Relaxed structures: amorphous In45Ge24Sn23W8 oxide

A learned potential made each cell by melting and quenching, and DFT then relaxed it at 0 K.

A cell of the glass, with its volume free (Ge8In16O65Sn8W3), relaxed in r2SCAN+rVV10:
100
Lattice="11.0756 0 0 0 11.0756 0 0 0 11.0756" pbc="T T T"
O 5.47 5.542 0.106
O 6.146 8.216 0.066
Sn 10.566 10.914 0.112
O 9.592 3.707 0.245
In 2.82 10.279 0.366
O 5.318 0.551 0.633
In 8.342 8.383 0.721
Sn 7.333 0.522 0.94
In 7.558 5.019 0.893
O 1.249 0.298 1.063
O 9.421 1.17 1.291
O 0.771 3.141 1.321
O 3.34 6.111 1.347
O 8.963 6.443 1.328
In 4.408 4.204 1.446
Sn 4.906 7.409 1.371
O 10.229 9.325 1.363
O 4.216 9.385 1.611
W 10.21 2.697 1.941
O 6.445 3.634 1.954
O 7.419 9.824 2.007
O 6.466 6.516 2.298
In 1.824 1.757 2.638
O 2.097 8.628 2.65
O 9.042 3.85 2.725
O 3.7 2.63 2.753
O 7.286 1.157 2.901
O 0.467 6.554 2.876
In 0.015 8.655 3.127
In 2.485 6.473 3.245
In 9.622 5.924 3.302
O 2.73 0.102 3.419
O 10.914 1.9 3.392
O 4.396 7.629 3.465
W 3.522 9.593 3.477
O 4.334 5.039 3.585
Sn 7.207 3.014 3.729
O 5.151 10.268 3.914
Sn 7.105 10.329 3.921
O 1.897 3.76 4.163
Sn 5.97 6.418 4.229
O 9.497 7.753 4.27
Ge 3.785 3.518 4.357
O 7.61 5.054 4.393
O 0.597 9.946 4.607
O 6.846 8.24 4.756
O 5.551 2.958 4.853
O 10.544 4.898 5.005
O 8.862 10.314 4.955
O 8.663 2.494 5.165
O 3.066 8.967 5.169
O 2.244 6.201 5.417
O 6.896 0.612 5.497
Ge 1.181 4.773 5.455
Sn 8.497 8.24 5.947
Ge 8.719 0.848 5.956
O 5.402 5.693 6.007
O 3.483 3.472 6.116
In 8.843 4.47 6.126
Ge 0.056 10.202 6.192
O 10.475 0.734 6.44
O 4.097 0.26 6.616
Ge 3.189 9.905 6.66
Sn 5.316 3.567 6.867
O 8.633 6.428 6.888
O 10.115 8.985 7.036
O 0.975 4.312 7.138
In 3.932 6.6 7.061
O 7.254 3.727 7.241
O 7.382 9.255 7.343
O 1.515 9.861 7.288
In 6.082 11.037 7.271
O 4.041 8.665 7.55
O 8.216 0.783 7.753
O 5.527 2.01 8.33
O 4.613 4.614 8.443
O 2.425 6.525 8.466
O 9.643 3.879 8.59
Ge 1.166 5.301 8.565
O 5.628 6.982 8.592
In 8.874 9.785 8.738
In 7.925 2.592 8.861
In 8.983 6.168 8.918
O 11.042 6.569 8.909
In 1.241 8.361 8.961
O 5.761 10.71 9.288
In 5.072 8.785 9.447
Ge 5.746 5.49 9.454
O 10.953 9.779 9.595
O 7.44 4.919 9.737
O 8.612 7.955 9.775
O 3.324 0.633 9.937
O 10.594 1.499 9.896
O 1.111 4.114 9.856
Ge 10.661 3.23 9.956
W 4.927 1.42 10.098
O 2.959 8.742 10.128
O 7.011 1.928 10.558
O 8.524 10.544 10.693
O 4.369 2.975 10.795

A cell of the glass, with its volume free (Ge9In16O67Sn8W3), relaxed in r2SCAN+rVV10:
103
Lattice="11.2352 0 0 0 11.2352 0 0 0 11.2352" pbc="T T T"
O 4.968 7.406 0.246
O 0.799 5.311 0.44
O 8.935 6.419 0.378
In 1.642 1.184 0.526
O 6.05 1.973 0.578
Sn 4.231 2.876 0.702
O 10.822 1.808 0.957
In 1.275 8.85 1.041
O 7.72 8.798 1.089
In 4.175 10.559 1.184
Sn 9.65 8.27 1.464
O 3.58 1.2 1.64
O 2.176 3.177 1.619
O 8.517 0.758 1.775
Ge 6.875 1.219 1.946
Ge 1.659 4.836 1.895
Ge 8.347 5.666 1.878
O 10.579 9.992 1.924
O 9.407 4.28 1.954
O 6.664 5.275 1.967
In 4.686 6.297 1.994
O 3.092 9.079 2.12
O 0.175 7.489 2.233
O 4.545 4.021 2.289
O 6.03 10.804 2.302
O 2.649 6.224 2.366
O 1.183 0.414 2.522
Sn 10.362 0.628 2.614
Ge 6.917 9.252 2.565
O 8.77 6.994 2.967
O 5.739 8.044 3.104
O 6.664 2.153 3.389
O 0.788 4.708 3.367
In 2.235 1.927 3.486
Sn 6.118 4.035 3.613
O 8.229 9.43 3.708
O 11.091 2.251 4.022
In 10.085 4.123 3.978
O 4.963 5.786 4.081
In 1.107 6.73 4.05
In 2.789 9.704 4.07
O 3.494 0.315 4.296
O 9.52 0.481 4.547
O 7.952 4.565 4.503
O 1.143 8.715 4.752
Ge 5.362 7.312 4.923
O 10.578 5.98 5.008
In 8.933 7.26 5.08
O 3.979 8.35 5.122
O 2.848 2.806 5.217
Ge 8.628 10.355 5.185
O 5.66 3.663 5.549
O 6.952 7.565 5.617
O 9.788 9.125 5.733
O 0.928 0.256 5.827
O 2.146 5.911 5.79
O 7.048 10.461 5.875
Sn 10.674 1.631 6.023
In 3.778 4.55 5.99
In 3.235 0.942 6.222
O 9.784 3.525 6.197
Sn 7.609 3.697 6.366
O 7.719 1.771 6.499
Sn 0.458 9.607 6.484
O 4.869 6.463 6.642
In 2.952 7.533 6.904
Ge 6.631 0.512 7.037
O 2.495 9.575 7.008
In 10.843 5.59 7.077
O 8.951 6.482 7.082
O 9.766 0.149 7.164
O 4.97 0.718 7.227
O 0.433 7.636 7.296
O 0.729 2.622 7.382
In 6.905 6.55 7.55
O 3.311 3.472 7.83
O 7.044 4.569 7.994
O 2.564 0.861 8.229
O 2.795 6.148 8.55
O 8.986 9.024 8.641
O 0.34 9.878 8.59
Ge 8.959 10.772 8.65
O 7.25 11.156 8.571
W 2.017 2.607 8.692
In 2.357 10.206 9.035
Sn 10.671 8.1 9.073
O 3.944 8.655 9.075
O 10.987 6.066 9.245
O 6.669 7.821 9.167
O 1.321 4.128 9.564
O 0.659 1.524 9.877
O 9.489 3.208 10.003
W 5.361 8.506 10.148
O 9.435 0.237 10.181
W 2.176 5.762 10.164
O 3.122 2.251 10.392
Ge 10.234 1.736 10.515
O 2.03 7.46 10.741
O 5.523 10.141 10.847
In 10.169 4.891 10.872
O 10.761 8.496 11.006
O 3.539 5.027 11.094
O 2.327 10.45 11.104

A cell of the glass, with its volume free (Ge8In16O65Sn8W3), relaxed in r2SCAN+rVV10:
100
Lattice="11.0193 0 0 0 11.0193 0 0 0 11.0193" pbc="T T T"
O 0.047 9.88 0.012
O 3.348 1.315 0.292
Sn 2.265 3.065 0.422
O 4.093 4.003 0.401
Sn 1.713 10.97 0.463
O 7.872 10.775 0.616
O 1.016 4.726 0.717
In 10.359 8.107 0.986
W 6.967 9.279 1.082
O 6.046 5.647 1.325
Ge 2.886 7.899 1.504
O 3.043 9.714 1.462
O 1.199 7.738 1.939
O 7.302 7.724 2.1
O 2.228 3.03 2.415
O 1.271 0.441 2.461
O 6.092 9.989 2.463
O 10.676 2.709 2.59
O 10.01 6.522 2.557
In 10.97 4.734 2.659
O 9.543 9.112 2.658
O 7.89 3.209 2.815
O 3.851 7.582 2.919
In 5.502 6.344 3.34
O 8.755 0.641 3.407
In 2.982 10.168 3.517
Sn 8.645 7.554 3.641
W 1.389 2.036 3.717
Ge 9.209 2.411 3.75
O 5.067 4.399 3.758
O 1.522 5.552 3.797
In 10.465 10.531 3.91
O 5.602 1.179 3.958
In 0.821 7.507 4.024
Sn 6.366 3.015 4.094
In 7.042 10.727 4.245
O 7.532 6.009 4.301
O 1.198 9.482 4.326
O 2.764 1.05 4.496
O 9.883 4.123 4.529
O 10.874 1.475 4.632
O 1.55 3.339 4.956
O 7.74 8.876 4.982
O 4.291 9.884 5.091
O 10.043 7.651 5.193
O 8.075 2.388 5.266
O 5.39 7.084 5.36
Ge 1.948 5.058 5.48
O 2.109 7.032 5.731
In 4.475 0.861 5.791
O 5.377 2.735 6.036
O 9.676 10.636 5.991
Sn 7.03 6.289 6.221
Ge 9.977 4.354 6.261
In 3.956 8.209 6.275
O 6.559 0.146 6.471
O 0.439 5.349 6.519
O 3.202 4.597 6.558
Sn 9.137 8.855 6.624
In 8.747 1.276 6.944
O 8.69 5.28 6.99
O 10.266 2.822 7.118
O 1.997 9.21 7.134
O 5.887 5.191 7.349
Ge 5.92 3.481 7.488
Sn 1.18 7.316 7.542
O 7.693 7.674 7.523
O 3.403 0.734 7.671
O 7.457 2.774 7.982
O 3.255 7.158 8.045
O 10.378 7.999 8.034
O 5.231 9.05 7.957
Ge 6.463 10.312 8.027
Ge 2.091 10.616 8.147
O 8.265 10.123 8.228
O 0.55 0.347 8.316
In 3.358 5.021 8.551
In 0.335 2.306 8.915
O 4.813 3.296 8.859
O 1.321 5.936 9.031
O 6.111 0.393 9.312
In 8.56 6.927 9.309
O 9.263 1.51 9.363
O 2.103 3.461 9.432
In 4.354 1.332 9.542
In 4.192 8.21 9.617
O 10.2 3.988 9.681
O 5 5.943 9.74
O 2.752 10.127 9.749
Sn 8.278 3.251 9.759
O 7.55 5.165 9.905
In 9.296 10.563 10.113
Ge 0.27 5.273 10.247
O 10.178 6.544 10.612
O 8.519 8.518 10.747
O 6.674 3.083 10.941
W 5.68 4.715 10.924
O 5.697 8.87 10.929
O 0.784 1.69 10.951
O 3.042 7.226 10.972

A cell of the glass, with its volume free (Ge9In16O66Sn9W2), relaxed in r2SCAN+rVV10:
102
Lattice="10.9529 0 0 0 10.9529 0 0 0 10.9529" pbc="T T T"
O 7.362 3.282 0.042
Ge 6.061 10.738 0.067
O 2.703 6.322 0.159
O 10.677 1.13 0.261
O 10.753 5.706 0.355
O 0.646 8.616 0.58
O 8.558 8.764 0.613
O 7.515 0.61 0.7
O 1.65 3.593 0.802
O 4.426 4.099 0.822
O 2.821 10.017 1.121
Sn 10.086 7.455 1.166
O 5.481 9.535 1.211
O 8.439 6.167 1.321
In 6.811 7.522 1.252
In 3.327 2.431 1.387
Ge 3.795 5.618 1.423
O 9.388 3.642 1.482
In 0.802 10.501 1.504
Sn 0.087 2.667 1.784
O 4.943 6.924 1.804
In 7.854 2.291 2.042
O 4.509 0.911 2.148
Ge 4.161 10.12 2.33
O 1.566 1.386 2.375
O 9.698 1.494 2.857
O 2.919 5.827 2.936
O 7.236 8.53 3.035
O 10.601 6.729 3.114
O 10.729 9.749 3.096
O 6.424 3.038 3.242
O 0.426 3.829 3.464
O 3.43 9.066 3.516
O 3.564 2.994 3.559
O 8.562 4.504 3.925
Ge 10.187 5.096 3.861
O 5.553 10.479 3.915
In 4.35 7.333 4.028
In 5.151 1.623 4.153
Sn 9.794 0.057 4.301
O 7.78 0.43 4.368
In 1.843 2.136 4.357
O 5.299 5.496 4.364
W 6.984 9.451 4.53
In 3.278 4.75 4.725
Sn 6.809 4.345 4.863
O 8.889 9.128 4.944
O 3.295 0.645 5.012
In 0.584 7.552 4.959
O 0.421 1.112 5.35
O 5.957 8.176 5.31
O 1.334 9.471 5.326
O 2.502 6.68 5.416
O 10.581 5.683 5.484
O 6.152 2.631 5.814
O 2.054 3.483 5.926
W 2.755 10.216 6.131
O 9.465 0.338 6.463
O 7.519 5.283 6.541
O 3.646 8.717 6.492
In 7.533 1.298 6.566
O 6.988 10.167 6.557
O 9.502 2.872 6.654
O 4.051 4.745 6.736
Ge 10.741 1.647 6.97
O 10.659 8.055 6.953
In 8.983 9.314 7.043
In 9.568 4.852 7.169
O 4.498 0.014 7.274
Ge 2.919 3.547 7.53
In 3.229 6.591 7.473
O 1.935 10.812 7.634
In 5.542 9.208 7.83
O 1.301 2.43 7.966
O 7.733 7.896 7.971
O 5.085 7.209 8.094
O 0.226 5.608 8.325
Sn 6.738 6.086 8.333
O 4.052 2.445 8.412
Ge 0.115 7.352 8.499
O 7.348 1.69 8.642
O 10.439 1.048 8.667
O 2.625 4.787 8.803
O 1.826 7.689 8.816
Sn 3.517 0.525 8.949
O 5.576 4.675 9.049
O 8.443 5.031 8.969
O 9.165 9.843 9.077
Sn 5.98 2.882 9.55
O 3.949 9.611 9.572
Ge 0.65 1.918 9.695
O 9.821 7.484 9.725
Ge 8.206 8.451 9.748
O 6.702 9.807 9.674
In 8.767 0.705 9.939
O 10.772 3.483 9.935
Sn 1.279 4.956 10.234
O 6.995 7.115 10.172
O 2.203 1.273 10.304
O 5.068 1.158 10.389
In 2.638 8.414 10.682
Sn 8.873 4.741 10.872

A cell of the glass, with its volume free (Ge8In16O65Sn8W3), relaxed in r2SCAN+rVV10:
100
Lattice="10.8277 0 0 0 10.8277 0 0 0 10.8277" pbc="T T T"
O 1.505 4.878 0.448
In 4.12 4.668 0.527
In 6.335 8.719 0.53
O 3.128 2.798 0.565
O 9.137 1.197 0.681
Sn 3.999 0.88 0.758
O 6.143 1.231 0.783
O 8.761 4.213 0.936
O 8.157 7.749 0.898
O 0.93 7.828 1.045
In 2.921 8.693 1.049
O 4.671 9.796 0.982
O 3.389 6.429 1.394
O 2.282 10.791 1.366
O 0.524 2.516 1.464
In 7.48 5.864 1.504
Sn 9.852 8.363 1.719
O 5.591 4.932 1.964
Sn 9.473 2.809 2.233
In 1.314 6.171 2.236
O 10.004 6.332 2.189
O 5.924 7.696 2.485
O 4.545 1.343 2.695
O 7.527 2.535 2.703
Ge 6.338 1.173 2.793
O 10.493 9.903 2.78
In 1.11 0.726 2.865
O 7.221 10.442 3.038
Sn 4.527 6.313 3.12
O 3.045 8.077 3.177
O 2.666 5.313 3.624
O 10.084 1.449 3.706
O 7.571 5.605 3.686
O 8.637 8.13 3.692
O 2.012 2.658 3.805
O 9.922 4.11 3.772
Sn 6.522 8.698 4.135
Sn 9.43 6.142 4.154
In 6.78 3.757 4.301
O 0.518 6.849 4.313
In 9.093 10.23 4.344
O 2.375 10.782 4.363
Ge 3.211 9.227 4.476
O 6.072 1.749 4.619
O 4.946 4.736 4.602
O 4.85 9.859 4.557
In 4.105 1.139 4.921
W 2.349 3.998 4.939
O 5.184 7.204 4.932
In 10.087 2.651 5.507
O 7.448 9.337 5.734
O 10.718 9.508 5.745
O 8.171 3.368 5.818
O 0.814 4.188 5.786
O 2.661 8.423 5.935
O 3.304 2.822 6.006
O 9.05 0.664 6.135
Ge 4.933 5.874 6.124
Sn 0.727 7.686 6.077
O 9.672 6.629 6.312
O 3.202 5.317 6.359
O 3.608 0.4 6.909
O 0.423 1.466 6.878
O 6.001 4.84 7.157
W 10.18 10.582 7.295
In 7.105 2.941 7.478
O 4.836 6.917 7.625
O 1.407 7.269 7.847
In 7.154 9.23 7.843
O 5.144 2.368 7.853
In 3.797 3.904 7.882
O 9.284 9.118 7.908
Ge 9.011 6.363 7.964
O 7.372 7.079 8.045
In 3.401 8.353 8.024
Ge 4.954 0.555 8.123
O 6.816 0.669 8.134
O 5.121 9.571 8.129
In 2.062 1.138 8.16
O 8.787 4.606 8.161
O 0.937 10.136 8.16
O 9.46 0.703 8.939
O 2.099 3.214 8.925
Ge 5.962 6.187 8.983
O 4.674 4.901 9.435
O 9.922 6.652 9.411
O 3.839 0.78 9.536
O 7.633 2.804 9.527
In 0.58 8.064 9.633
O 2.557 8.629 9.85
Ge 8.642 4.225 9.947
O 10.4 3.54 9.953
O 7.425 9.8 10.001
Sn 7.519 0.919 10.143
O 1.051 1.235 10.136
O 7.242 5.399 10.159
O 5.41 7.317 10.204
Ge 10.368 0.414 10.457
W 1.226 3.233 10.629
O 10.303 9.541 10.763

A cell of the glass, with its volume free (Ge9In16O67Sn8W3), relaxed in r2SCAN+rVV10:
103
Lattice="11.0161 0 0 0 11.0161 0 0 0 11.0161" pbc="T T T"
In 2.369 9.442 0.003
In 6.994 1.024 0.195
Sn 3.656 2.031 0.222
O 1.635 5.571 0.215
O 8.118 7.751 0.437
Ge 5.904 4.391 0.594
O 9.962 5.584 0.65
O 2.719 0.322 0.822
O 7.214 3.23 0.823
O 6.89 10.177 1.035
O 10.26 2.899 1.408
O 4.106 6.822 1.432
O 2.472 3.175 1.624
Ge 9.008 6.843 1.57
O 4.909 1.923 1.828
In 0.752 4.451 2.011
O 8.242 1.13 2.143
O 2.379 8.97 2.082
O 0.125 0.247 2.34
O 5.403 4.489 2.366
O 10.144 7.887 2.373
Ge 2.918 7.36 2.562
O 7.87 5.974 2.662
W 10.027 1.554 2.796
O 1.478 6.408 2.782
W 6.993 9.937 2.815
In 2.253 10.947 2.843
In 5.745 6.49 2.941
In 6.717 2.488 2.96
O 5.982 8.521 3.064
Sn 3.773 3.21 3.168
O 0.252 2.665 3.553
O 10.343 5.239 3.57
O 8.533 9.582 3.62
O 6.088 0.209 3.678
O 8.455 3.145 3.941
O 2.867 1.539 4.033
O 3.842 6.97 3.998
Sn -0.001 7.14 3.966
O 2.451 4.222 4.335
O 5.262 2.727 4.418
O 9.518 0.847 4.485
Sn 8.542 5.17 4.541
O 0.511 9.267 4.626
O 3.273 10.096 4.651
O 6.592 5.965 4.843
In 4.742 0.822 5.266
In 1.395 2.528 5.265
O 9.374 7.02 5.296
In 9.584 9.86 5.509
In 2.886 5.933 5.577
O 1.022 6.737 5.642
Ge 1.876 9.812 5.694
Sn 8.552 2.093 5.911
O 1.344 0.408 6.241
O 6.745 1.176 6.189
O 10.52 2.63 6.231
O 7.769 4.035 6.166
O 4.443 4.62 6.242
Ge 5.704 5.901 6.364
O 7.925 9.023 6.442
O 4.585 7.238 6.454
O 10.146 4.93 6.937
O 9.332 0.361 6.985
O 3.888 1.689 7.11
Sn 10.42 6.853 7.079
O 2.391 8.863 7.1
O 1.735 3.443 7.213
O 10.762 8.884 7.243
O 5.302 10.21 7.33
O 6.787 5.807 7.729
Ge 6.985 9.607 7.733
Ge 10.961 3.568 7.751
O 8.46 2.543 8.009
Sn 3.778 3.668 8.018
Ge 7.434 4.076 7.985
In 1.981 1.059 8.14
In 5.801 1.21 8.132
In 4.307 8.432 8.09
O 5.827 3.3 8.306
O 1.098 6.863 8.303
Ge 1.034 8.744 8.513
O 3.575 5.514 8.59
O 11.005 1.794 8.655
W 9.448 0.719 8.804
O 6.399 8.325 8.789
O 7.494 10.973 8.824
O 9.542 6.92 8.947
O 1.834 10.279 9.124
O 2.824 2.423 9.445
O 10.867 4.244 9.434
O 10.121 10.294 9.421
O 7.966 4.658 9.577
In 7.54 6.815 9.697
O 3.54 8.115 9.938
Sn 0.171 6.271 10.076
O 5.22 1.098 10.173
O 0.698 8.309 10.299
O 8.818 1.553 10.388
In 3.614 6.034 10.556
In 9.254 3.62 10.783
O 4.436 3.896 10.811
O 5.993 5.987 10.954
